Relaxed structures: Pca21 HfO2(100) on Cmcm Ca3VN3(100)

2 cells of HfO2(100) on 1 of Ca3VN3(100), with [010] along [001]; the film is strained by +2.4% and +0.6% in the plane and −0.8% along its normal. The learned potential PET-MAD placed the film on the substrate, for up to three pairs of terminations. DFT then relaxed up to 6 Å on each side of the interface, with the rest of the substrate held and the rest of the film rigid, and the same atoms of each slab alone.

The interface (36 Ca, 28 Hf, 36 N, 56 O and 12 V atoms), relaxed in r2SCAN+rVV10:
168
Lattice="5.0464 0 0 0 10.3174 0 0 0 57.6" pbc="T T F"
Ca 3.779 1.052 7.011
Ca 1.253 9.262 7.015
N 1.248 1.168 7.297
N 3.774 9.152 7.303
V 1.262 2.07 8.829
V 3.784 8.243 8.83
N 1.251 3.869 8.92
Ca 3.778 4.103 8.928
Ca 1.256 6.209 8.918
N 3.774 6.444 8.914
N 1.257 1.303 10.473
N 3.781 9.006 10.477
Ca 3.783 1.162 10.635
Ca 1.259 9.144 10.636
Ca 1.256 3.953 11.282
Ca 3.779 6.368 11.281
N 3.777 3.891 11.428
N 1.251 6.432 11.426
Ca 1.262 1.119 13.053
N 3.785 1.311 13.053
V 3.785 3.124 13.053
V 1.262 7.194 13.053
N 1.262 9.007 13.053
Ca 3.785 9.199 13.053
N 3.785 3.875 14.696
N 1.262 6.442 14.696
Ca 1.262 3.966 14.868
Ca 3.785 6.351 14.868
Ca 3.785 1.192 15.485
Ca 1.262 9.125 15.485
N 1.262 1.284 15.657
N 3.785 9.034 15.657
V 1.262 2.035 17.301
N 1.262 3.848 17.301
Ca 3.785 4.04 17.301
Ca 1.262 6.277 17.301
N 3.785 6.47 17.301
V 3.785 8.282 17.301
N 1.262 1.284 18.944
N 3.785 9.034 18.944
Ca 3.785 1.192 19.116
Ca 1.262 9.125 19.116
Ca 1.262 3.966 19.733
Ca 3.785 6.351 19.733
N 3.785 3.875 19.905
N 1.262 6.442 19.905
Ca 1.262 1.119 21.548
N 3.785 1.311 21.548
V 3.785 3.124 21.548
V 1.262 7.194 21.548
N 1.262 9.007 21.548
Ca 3.785 9.199 21.548
N 3.785 3.875 23.192
N 1.262 6.442 23.192
Ca 1.262 3.966 23.364
Ca 3.785 6.351 23.364
Ca 3.785 1.192 23.981
Ca 1.262 9.125 23.981
N 1.262 1.284 24.153
N 3.785 9.034 24.153
V 1.262 2.035 25.796
N 1.262 3.848 25.796
Ca 3.785 4.04 25.796
Ca 1.262 6.277 25.796
N 3.785 6.47 25.796
V 3.785 8.282 25.796
N 1.277 1.295 27.397
N 3.803 9.012 27.441
Ca 3.796 1.179 27.661
Ca 1.277 9.237 27.659
Ca 1.247 3.783 28.2
Ca 3.776 6.351 28.254
N 3.773 3.806 28.394
N 1.245 6.35 28.69
V 3.759 3.082 30.031
N 1.328 9.052 29.999
N 3.864 1.323 30.059
Ca 3.822 9.3 30.128
V 1.237 7.307 30.192
Ca 1.318 0.986 30.776
Ca 1.259 4.258 31.49
N 3.716 4.08 31.579
Ca 3.706 6.489 31.722
N 1.073 6.535 31.926
O 4.112 8.628 32.355
O 0.43 2.536 32.825
O 2.403 0.504 32.976
Hf 3.952 3.814 33.648
O 2.982 5.606 33.61
Hf 3.532 9.466 33.916
Hf 1.308 6.576 33.98
Hf 1.274 1.51 34.263
O 0.233 4.986 34.659
O 2.097 8.338 34.654
O 2.443 3.068 34.766
O 4.975 0.104 35.033
O 4.829 7.75 35.344
O 4.993 2.655 35.507
O 2.4 0.433 35.79
O 2.19 5.847 35.976
Hf 1.207 4.086 36.384
Hf 1.079 9.103 36.356
Hf 3.839 1.503 36.778
Hf 3.765 6.705 36.768
O 2.807 3.243 37.329
O 2.788 8.44 37.309
O 0.153 0.173 37.716
O 0.093 5.332 37.669
O 0.142 2.773 38.048
O 0.139 7.935 38
O 2.817 0.719 38.49
O 2.817 5.877 38.49
Hf 3.827 4.065 39.025
Hf 3.827 9.223 39.025
Hf 1.135 1.486 39.362
Hf 1.135 6.645 39.362
O 2.142 3.304 39.898
O 2.142 8.463 39.898
O 4.814 0.192 40.399
O 4.814 5.351 40.399
O 4.814 2.771 40.58
O 4.814 7.93 40.58
O 2.142 0.724 41.081
O 2.142 5.883 41.081
Hf 1.136 4.064 41.617
Hf 1.136 9.223 41.617
Hf 3.826 1.485 41.955
Hf 3.826 6.644 41.955
O 2.818 3.299 42.491
O 2.818 8.458 42.491
O 0.145 0.19 42.991
O 0.145 5.349 42.991
O 0.147 2.769 43.17
O 0.147 7.927 43.17
O 2.817 0.719 43.673
O 2.817 5.877 43.673
Hf 3.827 4.065 44.209
Hf 3.827 9.223 44.209
Hf 1.135 1.486 44.545
Hf 1.135 6.645 44.545
O 2.142 3.304 45.081
O 2.142 8.463 45.081
O 4.828 0.201 45.527
O 4.828 5.36 45.527
O 4.836 2.768 45.872
O 4.836 7.927 45.872
O 2.172 0.674 46.252
O 2.172 5.832 46.252
Hf 1.163 4.092 46.83
Hf 1.163 9.25 46.83
Hf 3.801 1.469 47.159
Hf 3.801 6.628 47.159
O 2.686 3.145 47.752
O 2.686 8.303 47.752
O 0.035 0.137 48.068
O 0.035 5.296 48.068
O 0.003 2.693 48.654
O 0.003 7.852 48.654
O 2.662 0.481 48.861
O 2.662 5.64 48.861
Hf 3.749 4.071 49.544
Hf 3.749 9.23 49.544
Hf 1.154 1.422 49.726
Hf 1.154 6.58 49.726
O 2.43 2.851 50.454
O 2.43 8.009 50.454
O 5.006 0.117 50.636
O 5.006 5.275 50.636

The strained slab of Pca21 HfO2(100) alone (28 Hf and 56 O atoms), relaxed in r2SCAN+rVV10:
84
Lattice="5.0464 0 0 0 10.3174 0 0 0 30.72" pbc="T T F"
O 5.023 2.654 6.518
O 5.023 7.813 6.518
O 2.555 0.24 6.719
O 2.554 5.398 6.719
Hf 3.837 3.955 7.433
Hf 3.837 9.114 7.433
Hf 1.237 1.456 7.61
Hf 1.237 6.615 7.609
O 2.315 3.034 8.296
O 2.315 8.193 8.295
O 4.972 0.089 8.502
O 4.971 5.248 8.502
O 4.929 2.704 9.08
O 4.929 7.863 9.079
O 2.278 0.556 9.412
O 2.278 5.715 9.412
Hf 1.177 4.023 9.99
Hf 1.177 9.182 9.99
Hf 3.814 1.488 10.318
Hf 3.814 6.647 10.318
O 2.813 3.237 10.895
O 2.813 8.396 10.896
O 0.139 0.168 11.276
O 0.139 5.327 11.276
O 0.157 2.765 11.617
O 0.157 7.924 11.617
O 2.831 0.702 12.065
O 2.831 5.861 12.065
Hf 3.841 4.048 12.601
Hf 3.841 9.207 12.601
Hf 1.15 1.47 12.938
Hf 1.15 6.628 12.938
O 2.156 3.288 13.473
O 2.156 8.446 13.473
O 4.829 0.176 13.975
O 4.829 5.334 13.975
O 4.828 2.755 14.156
O 4.828 7.913 14.156
O 2.156 0.708 14.657
O 2.156 5.866 14.657
Hf 1.15 4.048 15.192
Hf 1.15 9.207 15.192
Hf 3.84 1.469 15.53
Hf 3.84 6.627 15.53
O 2.833 3.283 16.066
O 2.833 8.442 16.066
O 0.159 0.174 16.567
O 0.159 5.332 16.567
O 0.161 2.752 16.746
O 0.161 7.911 16.746
O 2.831 0.702 17.249
O 2.831 5.861 17.249
Hf 3.841 4.048 17.784
Hf 3.841 9.207 17.784
Hf 1.15 1.47 18.121
Hf 1.15 6.628 18.121
O 2.156 3.288 18.657
O 2.156 8.446 18.657
O 4.842 0.185 19.103
O 4.842 5.344 19.103
O 4.85 2.752 19.448
O 4.85 7.91 19.448
O 2.187 0.657 19.828
O 2.187 5.816 19.828
Hf 1.177 4.075 20.405
Hf 1.177 9.234 20.405
Hf 3.815 1.453 20.735
Hf 3.815 6.611 20.735
O 2.7 3.128 21.328
O 2.7 8.287 21.328
O 0.049 0.121 21.643
O 0.049 5.28 21.643
O 0.017 2.677 22.23
O 0.017 7.835 22.23
O 2.676 0.465 22.437
O 2.676 5.624 22.437
Hf 3.763 4.055 23.12
Hf 3.763 9.213 23.12
Hf 1.169 1.405 23.301
Hf 1.169 6.564 23.301
O 2.444 2.834 24.03
O 2.444 7.993 24.03
O 5.02 0.1 24.212
O 5.02 5.259 24.212
